Relaxed structures from a DFT study of Ru(CH3C(CH)C(CH2)CH3)(CO)3 adsorbed on Ru(10-11)

They can include metastable forms and reference structures, such as a clean host or a free molecule. Learned potentials proposed many of the starting structures, and made any amorphous part.

A slab (C9H9O3Ru97), relaxed in rev-vdW-DF2 with the first 48 atoms held:
118
Lattice="12.7002 0 0 -2.2867 12.4927 0 0 0 25" pbc="T T F"
Ru -0.196 1.928 6
Ru 6.154 1.928 6
Ru 1.54 4.01 6
Ru 7.89 4.01 6
Ru 3.275 6.092 6
Ru 9.625 6.092 6
Ru -1.339 8.174 6
Ru 5.011 8.174 6
Ru 0.396 10.256 6
Ru 6.746 10.256 6
Ru 2.132 12.338 6
Ru 8.482 12.338 6
Ru 2.401 1.528 6.343
Ru 8.751 1.528 6.343
Ru 4.136 3.61 6.343
Ru 10.486 3.61 6.343
Ru -0.478 5.692 6.343
Ru 5.872 5.692 6.343
Ru 1.257 7.774 6.343
Ru 7.607 7.774 6.343
Ru 2.993 9.856 6.343
Ru 9.343 9.856 6.343
Ru -1.622 11.938 6.343
Ru 4.728 11.938 6.343
Ru 4.419 1.61 8.058
Ru 10.769 1.61 8.058
Ru -0.196 3.692 8.058
Ru 6.154 3.692 8.058
Ru 1.54 5.774 8.058
Ru 7.89 5.774 8.058
Ru 3.275 7.856 8.058
Ru 9.625 7.856 8.058
Ru -1.339 9.939 8.058
Ru 5.011 9.939 8.058
Ru 0.396 12.021 8.058
Ru 6.746 12.021 8.058
Ru 0.665 1.21 8.401
Ru 7.015 1.21 8.401
Ru 2.401 3.292 8.401
Ru 8.751 3.292 8.401
Ru 4.136 5.374 8.401
Ru 10.486 5.374 8.401
Ru -0.478 7.456 8.401
Ru 5.872 7.456 8.401
Ru 1.257 9.539 8.401
Ru 7.607 9.539 8.401
Ru 2.993 11.621 8.401
Ru 9.343 11.621 8.401
Ru 2.697 1.3 10.126
Ru 9.027 1.296 10.139
Ru 10.744 3.384 10.11
Ru 1.525 7.541 10.146
Ru 3.267 9.628 10.15
Ru -1.351 11.696 10.135
Ru 4.429 3.38 10.154
Ru -0.201 5.465 10.155
Ru 6.154 5.457 10.161
Ru 7.879 7.549 10.152
Ru 9.613 9.638 10.166
Ru 5.011 11.706 10.152
Ru 5.274 0.909 10.479
Ru 11.604 0.896 10.471
Ru 0.643 2.983 10.454
Ru 6.997 2.986 10.49
Ru 2.417 5.041 10.489
Ru 8.735 5.054 10.49
Ru 4.134 7.123 10.499
Ru 10.486 7.153 10.479
Ru -0.487 9.235 10.476
Ru 5.864 9.224 10.481
Ru 1.245 11.308 10.465
Ru 7.603 11.311 10.502
Ru 0.933 0.935 12.114
Ru 7.349 0.935 12.141
Ru 9.071 3.025 12.134
Ru 10.768 5.138 12.144
Ru -0.189 7.225 12.143
Ru 6.189 7.226 12.145
Ru 1.563 9.294 12.139
Ru 3.296 11.366 12.135
Ru 2.706 3.004 12.165
Ru 4.407 5.147 12.186
Ru 7.902 9.274 12.152
Ru 9.645 11.367 12.197
Ru 3.542 0.533 12.437
Ru 7.07 4.751 12.44
Ru 8.756 6.839 12.422
Ru 2.374 6.855 12.412
Ru 4.126 8.912 12.422
Ru 10.488 8.899 12.425
Ru -0.465 10.955 12.418
Ru 5.846 10.966 12.432
Ru 9.87 0.578 12.522
Ru 5.326 2.641 12.527
Ru 11.605 2.675 12.475
Ru 0.682 4.754 12.521
C 12.341 1.185 13.691
O 11.528 0.208 14.011
C 3.218 2.175 14.012
Ru 0.999 2.628 14.232
H 2.967 1.073 14.256
C 4.251 5.023 14.315
C 0.383 4.613 14.536
C 4.509 2.51 14.635
C 5.068 3.83 14.571
H 3.192 4.916 14.583
H 6.921 4.975 14.636
H 4.691 5.935 14.739
H 7.111 3.271 15.188
C 6.423 4.122 15.174
H 4.743 0.479 15.356
H 6.209 1.456 15.525
O 0.023 5.264 15.454
C 5.113 1.489 15.579
C 0.978 2.39 16.105
H 6.31 4.51 16.204
H 4.835 1.741 16.618
O 0.987 2.254 17.254

A slab (C9H9O3Ru97), relaxed in rev-vdW-DF2 with the first 48 atoms held:
118
Lattice="12.7002 0 0 -2.2867 12.4927 0 0 0 25" pbc="T T F"
Ru -0.196 1.928 6
Ru 6.154 1.928 6
Ru 1.54 4.01 6
Ru 7.89 4.01 6
Ru 3.275 6.092 6
Ru 9.625 6.092 6
Ru -1.339 8.174 6
Ru 5.011 8.174 6
Ru 0.396 10.256 6
Ru 6.746 10.256 6
Ru 2.132 12.338 6
Ru 8.482 12.338 6
Ru 2.401 1.528 6.343
Ru 8.751 1.528 6.343
Ru 4.136 3.61 6.343
Ru 10.486 3.61 6.343
Ru -0.478 5.692 6.343
Ru 5.872 5.692 6.343
Ru 1.257 7.774 6.343
Ru 7.607 7.774 6.343
Ru 2.993 9.856 6.343
Ru 9.343 9.856 6.343
Ru -1.622 11.938 6.343
Ru 4.728 11.938 6.343
Ru 4.419 1.61 8.058
Ru 10.769 1.61 8.058
Ru -0.196 3.692 8.058
Ru 6.154 3.692 8.058
Ru 1.54 5.774 8.058
Ru 7.89 5.774 8.058
Ru 3.275 7.856 8.058
Ru 9.625 7.856 8.058
Ru -1.339 9.939 8.058
Ru 5.011 9.939 8.058
Ru 0.396 12.021 8.058
Ru 6.746 12.021 8.058
Ru 0.665 1.21 8.401
Ru 7.015 1.21 8.401
Ru 2.401 3.292 8.401
Ru 8.751 3.292 8.401
Ru 4.136 5.374 8.401
Ru 10.486 5.374 8.401
Ru -0.478 7.456 8.401
Ru 5.872 7.456 8.401
Ru 1.257 9.539 8.401
Ru 7.607 9.539 8.401
Ru 2.993 11.621 8.401
Ru 9.343 11.621 8.401
Ru 2.67 1.28 10.149
Ru 9.035 1.305 10.129
Ru 4.413 3.388 10.149
Ru 10.759 3.386 10.146
Ru -0.208 5.469 10.136
Ru 6.144 5.462 10.148
Ru 7.888 7.538 10.145
Ru 3.275 9.619 10.145
Ru 9.614 9.625 10.148
Ru 1.523 7.551 10.151
Ru -1.343 11.711 10.152
Ru 4.999 11.723 10.171
Ru 5.26 0.893 10.498
Ru 11.65 0.902 10.501
Ru 0.67 2.969 10.488
Ru 7.001 2.961 10.504
Ru 2.399 5.05 10.484
Ru 8.742 5.055 10.484
Ru 10.482 7.144 10.476
Ru 4.13 7.16 10.474
Ru -0.487 9.239 10.493
Ru 5.869 9.24 10.483
Ru 1.253 11.285 10.456
Ru 7.587 11.314 10.483
Ru 9.048 3.052 12.145
Ru 10.779 5.147 12.142
Ru 4.442 5.183 12.142
Ru -0.185 7.216 12.147
Ru 6.185 7.206 12.133
Ru 1.552 9.28 12.142
Ru 7.933 9.263 12.137
Ru 9.611 11.347 12.134
Ru 7.329 0.974 12.195
Ru 2.668 3.062 12.19
Ru 3.321 11.346 12.202
Ru 0.934 0.936 12.263
Ru 9.898 0.604 12.404
Ru 11.603 2.689 12.422
Ru 0.642 4.788 12.393
Ru 7.017 4.766 12.422
Ru 2.381 6.829 12.418
Ru 8.746 6.824 12.43
Ru 4.122 8.84 12.423
Ru 10.474 8.903 12.425
Ru -0.484 10.951 12.43
Ru 3.578 0.569 12.465
Ru 5.32 2.724 12.476
Ru 5.956 10.935 12.476
C 3.587 2.055 13.879
C 4.409 11.603 13.98
C 1.257 0.22 14.32
Ru 5.568 0.651 14.35
H 4.478 2.66 14.325
C 1.152 1.664 14.406
C 2.338 2.544 14.409
H -0.496 3.134 14.496
O 5.267 10.895 14.546
H -0.05 12.264 14.562
H -1.874 12.161 14.745
H 11.781 1.445 15.001
C -0.125 2.202 15.008
H 3.238 4.345 15.2
H 1.465 4.379 15.219
C 6.82 1.595 15.417
C 2.343 3.727 15.354
C 2.405 12.372 15.847
O 7.611 2.132 16.067
H 0.023 2.526 16.054
H 2.334 3.372 16.401
O 1.908 11.885 16.771

A slab (C9H9O3Ru97), relaxed in rev-vdW-DF2 with the first 48 atoms held:
118
Lattice="12.7002 0 0 -2.2867 12.4927 0 0 0 25" pbc="T T F"
Ru -0.196 1.928 6
Ru 6.154 1.928 6
Ru 1.54 4.01 6
Ru 7.89 4.01 6
Ru 3.275 6.092 6
Ru 9.625 6.092 6
Ru -1.339 8.174 6
Ru 5.011 8.174 6
Ru 0.396 10.256 6
Ru 6.746 10.256 6
Ru 2.132 12.338 6
Ru 8.482 12.338 6
Ru 2.401 1.528 6.343
Ru 8.751 1.528 6.343
Ru 4.136 3.61 6.343
Ru 10.486 3.61 6.343
Ru -0.478 5.692 6.343
Ru 5.872 5.692 6.343
Ru 1.257 7.774 6.343
Ru 7.607 7.774 6.343
Ru 2.993 9.856 6.343
Ru 9.343 9.856 6.343
Ru -1.622 11.938 6.343
Ru 4.728 11.938 6.343
Ru 4.419 1.61 8.058
Ru 10.769 1.61 8.058
Ru -0.196 3.692 8.058
Ru 6.154 3.692 8.058
Ru 1.54 5.774 8.058
Ru 7.89 5.774 8.058
Ru 3.275 7.856 8.058
Ru 9.625 7.856 8.058
Ru -1.339 9.939 8.058
Ru 5.011 9.939 8.058
Ru 0.396 12.021 8.058
Ru 6.746 12.021 8.058
Ru 0.665 1.21 8.401
Ru 7.015 1.21 8.401
Ru 2.401 3.292 8.401
Ru 8.751 3.292 8.401
Ru 4.136 5.374 8.401
Ru 10.486 5.374 8.401
Ru -0.478 7.456 8.401
Ru 5.872 7.456 8.401
Ru 1.257 9.539 8.401
Ru 7.607 9.539 8.401
Ru 2.993 11.621 8.401
Ru 9.343 11.621 8.401
Ru 2.678 1.293 10.149
Ru 4.419 3.389 10.15
Ru -0.202 5.464 10.145
Ru 6.146 5.473 10.147
Ru 1.532 7.551 10.15
Ru 7.864 7.553 10.093
Ru 3.272 9.622 10.146
Ru 5.003 11.707 10.148
Ru 9.033 1.29 10.168
Ru 10.76 3.386 10.167
Ru 9.62 9.621 10.158
Ru -1.344 11.703 10.153
Ru 5.272 0.904 10.484
Ru 11.615 0.903 10.483
Ru 0.644 2.98 10.479
Ru 7.027 2.981 10.505
Ru 8.758 5.042 10.478
Ru 2.383 5.055 10.482
Ru 4.133 7.13 10.474
Ru 10.468 7.149 10.488
Ru -0.499 9.228 10.496
Ru 5.871 9.223 10.474
Ru 1.256 11.305 10.479
Ru 7.608 11.302 10.468
Ru 0.987 0.938 12.134
Ru 7.283 0.931 12.13
Ru 2.709 3.026 12.134
Ru 4.417 5.122 12.139
Ru -0.146 7.218 12.129
Ru 6.154 7.222 12.138
Ru 1.565 9.287 12.139
Ru 7.896 9.32 12.131
Ru 9.663 11.345 12.132
Ru 3.301 11.359 12.141
Ru 9.041 3.01 12.22
Ru 10.812 5.099 12.176
Ru 3.541 0.576 12.423
Ru 5.251 2.642 12.425
Ru 0.72 4.774 12.418
Ru 2.411 6.841 12.419
Ru 8.698 6.853 12.437
Ru 4.136 8.904 12.426
Ru -0.468 11.001 12.432
Ru 5.858 10.977 12.42
Ru 9.891 0.554 12.468
Ru 11.725 2.62 12.506
Ru 10.511 8.888 12.511
Ru 6.998 4.749 12.617
C 9.44 1.894 14.152
H 8.978 2.989 14.201
C 11.167 4.428 14.245
C 9.713 6.979 14.173
Ru 9.209 5.108 14.329
C 6.406 4.728 14.408
C 10.831 1.902 14.614
C 11.642 3.087 14.642
H -0.816 5.184 14.621
O 10.417 7.907 14.572
H 8.729 1.31 14.755
H 12.289 0.376 15.192
H 0.884 3.895 15.166
H 8.315 12.326 15.232
H 0.795 2.132 15.311
C 11.262 0.692 15.419
C 0.225 3.059 15.45
O 5.935 4.716 15.475
C 9.208 4.857 16.207
H 11.212 0.935 16.496
H -0.004 3.166 16.526
O 9.279 4.748 17.359

A slab (C9H9O3Ru97), relaxed in rev-vdW-DF2 with the first 48 atoms held:
118
Lattice="12.7002 0 0 -2.2867 12.4927 0 0 0 25" pbc="T T F"
Ru -0.196 1.928 6
Ru 6.154 1.928 6
Ru 1.54 4.01 6
Ru 7.89 4.01 6
Ru 3.275 6.092 6
Ru 9.625 6.092 6
Ru -1.339 8.174 6
Ru 5.011 8.174 6
Ru 0.396 10.256 6
Ru 6.746 10.256 6
Ru 2.132 12.338 6
Ru 8.482 12.338 6
Ru 2.401 1.528 6.343
Ru 8.751 1.528 6.343
Ru 4.136 3.61 6.343
Ru 10.486 3.61 6.343
Ru -0.478 5.692 6.343
Ru 5.872 5.692 6.343
Ru 1.257 7.774 6.343
Ru 7.607 7.774 6.343
Ru 2.993 9.856 6.343
Ru 9.343 9.856 6.343
Ru -1.622 11.938 6.343
Ru 4.728 11.938 6.343
Ru 4.419 1.61 8.058
Ru 10.769 1.61 8.058
Ru -0.196 3.692 8.058
Ru 6.154 3.692 8.058
Ru 1.54 5.774 8.058
Ru 7.89 5.774 8.058
Ru 3.275 7.856 8.058
Ru 9.625 7.856 8.058
Ru -1.339 9.939 8.058
Ru 5.011 9.939 8.058
Ru 0.396 12.021 8.058
Ru 6.746 12.021 8.058
Ru 0.665 1.21 8.401
Ru 7.015 1.21 8.401
Ru 2.401 3.292 8.401
Ru 8.751 3.292 8.401
Ru 4.136 5.374 8.401
Ru 10.486 5.374 8.401
Ru -0.478 7.456 8.401
Ru 5.872 7.456 8.401
Ru 1.257 9.539 8.401
Ru 7.607 9.539 8.401
Ru 2.993 11.621 8.401
Ru 9.343 11.621 8.401
Ru 2.673 1.294 10.146
Ru 9.034 1.294 10.148
Ru 4.415 3.378 10.147
Ru -0.207 5.464 10.114
Ru 7.873 7.551 10.143
Ru 3.261 9.628 10.141
Ru 9.623 9.628 10.147
Ru 10.764 3.384 10.15
Ru 6.144 5.468 10.157
Ru 1.532 7.546 10.152
Ru -1.36 11.725 10.157
Ru 5.005 11.707 10.15
Ru 5.265 0.916 10.478
Ru 11.635 0.909 10.495
Ru 0.65 2.983 10.482
Ru 7.002 2.984 10.482
Ru 2.392 5.072 10.507
Ru 8.737 5.062 10.487
Ru 4.113 7.138 10.497
Ru 10.489 7.139 10.48
Ru -0.477 9.233 10.471
Ru 5.857 9.224 10.483
Ru 1.254 11.313 10.479
Ru 7.6 11.303 10.472
Ru 7.335 0.94 12.133
Ru 9.069 3.006 12.134
Ru 6.176 7.219 12.15
Ru 1.556 9.326 12.134
Ru 7.912 9.29 12.143
Ru 3.303 11.368 12.138
Ru 9.629 11.362 12.141
Ru 0.969 0.923 12.189
Ru 2.707 3.012 12.214
Ru 4.465 5.096 12.197
Ru 10.759 5.125 12.17
Ru -0.199 7.219 12.16
Ru 3.552 0.515 12.427
Ru 9.865 0.546 12.428
Ru 7.079 4.761 12.428
Ru 8.723 6.858 12.407
Ru 4.144 8.932 12.41
Ru 10.465 8.925 12.415
Ru -0.485 10.972 12.421
Ru 5.862 10.983 12.426
Ru 5.349 2.581 12.478
Ru 11.574 2.588 12.499
Ru 0.629 4.704 12.505
Ru 2.449 6.845 12.536
C 1.29 3.107 13.626
C -0.56 5.999 13.75
H 10.97 5.818 13.9
O 0.476 2.172 14.023
C 4.447 4.116 13.971
H 1.687 7.581 14.044
Ru 2.551 4.611 14.396
O 5.328 3.412 14.513
C 2.238 6.787 14.757
C 0.055 5.524 14.958
H 11.185 4.062 15.208
H 3.022 7.301 15.321
C 1.278 6.055 15.544
C -0.776 4.6 15.818
C 2.829 3.692 16.016
H -0.163 3.857 16.343
H 11.376 5.19 16.573
O 2.976 3.093 16.994
C 1.386 6.135 17.049
H 2.419 6.353 17.348
H 0.746 6.959 17.411
H 1.066 5.219 17.559
